Relaxed point defects in Bi2O2S (Pnnm)

Each is one defect in a periodic cell, named by the atoms that it adds and removes. Nearby atoms may have rearranged, and its site needn't be the most stable one. Unless it was free, the lattice is the bulk crystal's, which may come from another functional.

Ru in place of one Bi atom (Bi31O32RuS16, charge +2, atomic moments summing to 0.9 μB), loosely relaxed in r2SCAN:
80
Lattice="-7.8404 0 7.6979 -7.8404 0 -7.6979 0 -11.9647 0" pbc="T T T"
S -7.55 -6.429 -6.375
Bi -9.324 -10.249 -5.806
S -9.571 -6.043 -5.765
O -8.127 -2.954 -5.76
Bi -6.325 -1.642 -5.75
O -7.494 -9.265 -5.38
Bi -4.261 -4.105 -3.855
O -10.113 -3.031 -3.856
O -6.178 -2.99 -3.866
O -9.552 -8.974 -3.761
O -5.464 -8.887 -3.796
Bi -11.396 -7.76 -3.806
Bi -8.217 -4.165 -3.81
S -3.962 -0.058 -3.828
Bi -7.494 -7.856 -3.717
S -8.006 -0.226 -3.744
O -4.189 -2.991 -1.962
Bi -10.195 -1.614 -1.997
Bi -5.37 -10.254 -1.896
O -7.521 -9.082 -1.883
O -11.49 -8.954 -1.882
O -3.519 -9.031 -1.852
S -5.69 -6.041 -1.876
O -8.143 -2.983 -1.907
O -12.055 -2.948 -1.934
Bi -6.368 -1.654 -1.918
Bi -2.418 -1.628 -1.936
Bi -13.351 -10.164 -1.803
Bi -9.444 -10.234 -1.842
S -9.84 -5.931 -1.835
S -13.804 -6.263 -1.721
Bi -12.094 -4.086 -0.058
Bi -0.361 -4.043 -0.127
S -15.64 -11.928 0.012
S -11.681 -11.929 -0.012
O -5.517 -8.964 0.007
O -13.58 -8.854 0.023
O -9.507 -8.884 -0.008
O -1.436 -8.903 0.047
Bi -7.316 -7.693 0.002
Bi -3.379 -7.732 0.002
Bi -11.349 -7.61 -0.043
Bi -8.315 -4.257 0.018
Bi -4.377 -4.222 -0.03
O -10.128 -2.974 0.013
O -6.162 -2.998 0.012
O -14.002 -2.904 -0.015
O -2.305 -2.921 -0.027
S -7.856 -0.072 0.01
S -3.938 -0.01 -0.003
Bi -5.427 -10.224 1.924
Bi -13.335 -10.116 1.863
Bi -9.421 -10.15 1.898
O -7.511 -8.991 1.896
O -3.562 -9.002 1.928
O -11.467 -8.859 1.938
S -5.832 -5.998 1.945
S -9.852 -5.896 1.947
O -12.076 -2.897 1.909
O -8.131 -2.922 1.931
Bi -6.276 -1.676 1.88
Bi -2.372 -1.69 1.927
Bi -10.225 -1.617 1.912
O -4.192 -2.988 1.957
S -7.859 -11.956 3.836
O -9.492 -8.992 3.836
O -5.526 -8.954 3.839
Bi -7.374 -7.663 3.779
Bi -8.198 -4.154 3.779
Bi -4.306 -4.171 3.832
O -6.161 -2.982 3.84
Bi -11.297 -7.748 3.918
O -10.126 -3.001 3.851
S -3.984 -0.119 3.874
O -7.499 -8.997 5.658
O -8.125 -2.839 5.667
Bi -6.278 -1.594 5.689
Bi -9.302 -10.26 5.765
S -9.271 -6.363 6.053
Ru -7.55 -7.61 7.156
